Relaxed structures from a DFT study of MoSi2 (I4/mmm); C11b structure, under a constant hydrostatic pressure of 4 GPa, in tension along [001]

They can include metastable forms, forms that only their symmetry keeps from distorting, and reference structures, such as a clean host or a free molecule. Many lattices were held, and may come from another functional.

The crystal (MoSi2), relaxed in r2SCAN with its tensile strain held at 1% and its other strains free, under a hydrostatic pressure of 4 GPa:
{"group": "I4/mmm", "cell": {"a": 3.176, "c": 7.856}, "sites": [["Mo", "2a", 0, 0, 0], ["Si", "4e", 0, 0, 0.3352]]}

The crystal (MoSi2), relaxed in r2SCAN with its tensile strain held at 2.5% and its other strains free, under a hydrostatic pressure of 4 GPa:
{"group": "I4/mmm", "cell": {"a": 3.167, "c": 7.973}, "sites": [["Mo", "2a", 0, 0, 0], ["Si", "4e", 0, 0, 0.3355]]}

The crystal (MoSi2), relaxed in r2SCAN with its tensile strain held at 5% and its other strains free, under a hydrostatic pressure of 4 GPa:
{"group": "I4/mmm", "cell": {"a": 3.154, "c": 8.167}, "sites": [["Mo", "2a", 0, 0, 0], ["Si", "4e", 0, 0, 0.3363]]}

The crystal (MoSi2), relaxed in r2SCAN with its tensile strain held at 7.5% and its other strains free, under a hydrostatic pressure of 4 GPa:
{"group": "I4/mmm", "cell": {"a": 3.141, "c": 8.362}, "sites": [["Mo", "2a", 0, 0, 0], ["Si", "4e", 0, 0, 0.3374]]}

The crystal (MoSi2), relaxed in r2SCAN with its tensile strain held at 10% and its other strains free, under a hydrostatic pressure of 4 GPa:
{"group": "I4/mmm", "cell": {"a": 3.128, "c": 8.556}, "sites": [["Mo", "2a", 0, 0, 0], ["Si", "4e", 0, 0, 0.3388]]}

The crystal (MoSi2), relaxed in r2SCAN with its tensile strain held at 12.5% and its other strains free, under a hydrostatic pressure of 4 GPa:
{"group": "I4/mmm", "cell": {"a": 3.115, "c": 8.751}, "sites": [["Mo", "2a", 0, 0, 0], ["Si", "4e", 0, 0, 0.3405]]}

The crystal (MoSi2), relaxed in r2SCAN with its tensile strain held at 15% and its other strains free, under a hydrostatic pressure of 4 GPa:
{"group": "I4/mmm", "cell": {"a": 3.104, "c": 8.945}, "sites": [["Mo", "2a", 0, 0, 0], ["Si", "4e", 0, 0, 0.3423]]}

The crystal (MoSi2), relaxed in r2SCAN with its tensile strain held at 22.5% and its other strains free, under a hydrostatic pressure of 4 GPa:
{"group": "I4/mmm", "cell": {"a": 3.075, "c": 9.529}, "sites": [["Mo", "2a", 0, 0, 0], ["Si", "4e", 0, 0, 0.35]]}

The crystal (MoSi2), relaxed in r2SCAN with its tensile strain held at 17.5% and its other strains free, under a hydrostatic pressure of 4 GPa:
{"group": "I4/mmm", "cell": {"a": 3.093, "c": 9.14}, "sites": [["Mo", "2a", 0, 0, 0], ["Si", "4e", 0, 0, 0.3446]]}

The crystal (MoSi2), relaxed in r2SCAN with its tensile strain held at 20% and its other strains free, under a hydrostatic pressure of 4 GPa:
{"group": "I4/mmm", "cell": {"a": 3.084, "c": 9.334}, "sites": [["Mo", "2a", 0, 0, 0], ["Si", "4e", 0, 0, 0.3471]]}

The crystal (MoSi2), relaxed in PBEsol with its tensile strain held at 1% and its other strains free, under a hydrostatic pressure of 4 GPa:
{"group": "I4/mmm", "cell": {"a": 3.166, "c": 7.862}, "sites": [["Mo", "2a", 0, 0, 0], ["Si", "4e", 0, 0, 0.335]]}

The crystal (MoSi2), relaxed in PBEsol with its tensile strain held at 2.5% and its other strains free, under a hydrostatic pressure of 4 GPa:
{"group": "I4/mmm", "cell": {"a": 3.157, "c": 7.979}, "sites": [["Mo", "2a", 0, 0, 0], ["Si", "4e", 0, 0, 0.3353]]}

The crystal (MoSi2), relaxed in PBEsol with its tensile strain held at 5% and its other strains free, under a hydrostatic pressure of 4 GPa:
{"group": "I4/mmm", "cell": {"a": 3.143, "c": 8.174}, "sites": [["Mo", "2a", 0, 0, 0], ["Si", "4e", 0, 0, 0.3361]]}

The crystal (MoSi2), relaxed in PBEsol with its tensile strain held at 7.5% and its other strains free, under a hydrostatic pressure of 4 GPa:
{"group": "I4/mmm", "cell": {"a": 3.129, "c": 8.368}, "sites": [["Mo", "2a", 0, 0, 0], ["Si", "4e", 0, 0, 0.3371]]}

The crystal (MoSi2), relaxed in PBEsol with its tensile strain held at 10% and its other strains free, under a hydrostatic pressure of 4 GPa:
{"group": "I4/mmm", "cell": {"a": 3.115, "c": 8.563}, "sites": [["Mo", "2a", 0, 0, 0], ["Si", "4e", 0, 0, 0.3384]]}

The crystal (MoSi2), relaxed in PBEsol with its tensile strain held at 12.5% and its other strains free, under a hydrostatic pressure of 4 GPa:
{"group": "I4/mmm", "cell": {"a": 3.101, "c": 8.758}, "sites": [["Mo", "2a", 0, 0, 0], ["Si", "4e", 0, 0, 0.34]]}

The crystal (MoSi2), relaxed in PBEsol with its tensile strain held at 15% and its other strains free, under a hydrostatic pressure of 4 GPa:
{"group": "I4/mmm", "cell": {"a": 3.09, "c": 8.952}, "sites": [["Mo", "2a", 0, 0, 0], ["Si", "4e", 0, 0, 0.342]]}

The crystal (MoSi2), relaxed in PBEsol with its tensile strain held at 17.5% and its other strains free, under a hydrostatic pressure of 4 GPa:
{"group": "I4/mmm", "cell": {"a": 3.078, "c": 9.147}, "sites": [["Mo", "2a", 0, 0, 0], ["Si", "4e", 0, 0, 0.3441]]}

The crystal (MoSi2), relaxed in PBEsol with its tensile strain held at 22.5% and its other strains free, under a hydrostatic pressure of 4 GPa:
{"group": "I4/mmm", "cell": {"a": 3.05, "c": 9.536}, "sites": [["Mo", "2a", 0, 0, 0], ["Si", "4e", 0, 0, 0.3476]]}

The crystal (MoSi2), relaxed in PBEsol with its tensile strain held at 25% and its other strains free, under a hydrostatic pressure of 4 GPa:
{"group": "I4/mmm", "cell": {"a": 3.036, "c": 9.731}, "sites": [["Mo", "2a", 0, 0, 0], ["Si", "4e", 0, 0, 0.3496]]}

The crystal (MoSi2), relaxed in PBEsol with its tensile strain held at 20% and its other strains free, under a hydrostatic pressure of 4 GPa:
{"group": "I4/mmm", "cell": {"a": 3.063, "c": 9.341}, "sites": [["Mo", "2a", 0, 0, 0], ["Si", "4e", 0, 0, 0.3457]]}

The crystal (MoSi2), relaxed in RPBE with its tensile strain held at 1% and its other strains free, under a hydrostatic pressure of 4 GPa:
{"group": "I4/mmm", "cell": {"a": 3.202, "c": 7.934}, "sites": [["Mo", "2a", 0, 0, 0], ["Si", "4e", 0, 0, 0.3349]]}

The crystal (MoSi2), relaxed in RPBE with its tensile strain held at 2.5% and its other strains free, under a hydrostatic pressure of 4 GPa:
{"group": "I4/mmm", "cell": {"a": 3.193, "c": 8.052}, "sites": [["Mo", "2a", 0, 0, 0], ["Si", "4e", 0, 0, 0.3352]]}

The crystal (MoSi2), relaxed in RPBE with its tensile strain held at 5% and its other strains free, under a hydrostatic pressure of 4 GPa:
{"group": "I4/mmm", "cell": {"a": 3.18, "c": 8.248}, "sites": [["Mo", "2a", 0, 0, 0], ["Si", "4e", 0, 0, 0.3359]]}

The crystal (MoSi2), relaxed in RPBE with its tensile strain held at 7.5% and its other strains free, under a hydrostatic pressure of 4 GPa:
{"group": "I4/mmm", "cell": {"a": 3.166, "c": 8.445}, "sites": [["Mo", "2a", 0, 0, 0], ["Si", "4e", 0, 0, 0.337]]}

The crystal (MoSi2), relaxed in RPBE with its tensile strain held at 10% and its other strains free, under a hydrostatic pressure of 4 GPa:
{"group": "I4/mmm", "cell": {"a": 3.152, "c": 8.641}, "sites": [["Mo", "2a", 0, 0, 0], ["Si", "4e", 0, 0, 0.3382]]}

The crystal (MoSi2), relaxed in RPBE with its tensile strain held at 12.5% and its other strains free, under a hydrostatic pressure of 4 GPa:
{"group": "I4/mmm", "cell": {"a": 3.139, "c": 8.837}, "sites": [["Mo", "2a", 0, 0, 0], ["Si", "4e", 0, 0, 0.3399]]}

The crystal (MoSi2), relaxed in RPBE with its tensile strain held at 15% and its other strains free, under a hydrostatic pressure of 4 GPa:
{"group": "I4/mmm", "cell": {"a": 3.128, "c": 9.034}, "sites": [["Mo", "2a", 0, 0, 0], ["Si", "4e", 0, 0, 0.3419]]}

The crystal (MoSi2), relaxed in RPBE with its tensile strain held at 17.5% and its other strains free, under a hydrostatic pressure of 4 GPa:
{"group": "I4/mmm", "cell": {"a": 3.116, "c": 9.23}, "sites": [["Mo", "2a", 0, 0, 0], ["Si", "4e", 0, 0, 0.344]]}

The crystal (MoSi2), relaxed in RPBE with its tensile strain held at 22.5% and its other strains free, under a hydrostatic pressure of 4 GPa:
{"group": "I4/mmm", "cell": {"a": 3.091, "c": 9.623}, "sites": [["Mo", "2a", 0, 0, 0], ["Si", "4e", 0, 0, 0.3479]]}

The crystal (MoSi2), relaxed in RPBE with its tensile strain held at 25% and its other strains free, under a hydrostatic pressure of 4 GPa:
{"group": "I4/mmm", "cell": {"a": 3.078, "c": 9.819}, "sites": [["Mo", "2a", 0, 0, 0], ["Si", "4e", 0, 0, 0.3499]]}

The crystal (MoSi2), relaxed in RPBE with its tensile strain held at 20% and its other strains free, under a hydrostatic pressure of 4 GPa:
{"group": "I4/mmm", "cell": {"a": 3.103, "c": 9.427}, "sites": [["Mo", "2a", 0, 0, 0], ["Si", "4e", 0, 0, 0.3457]]}
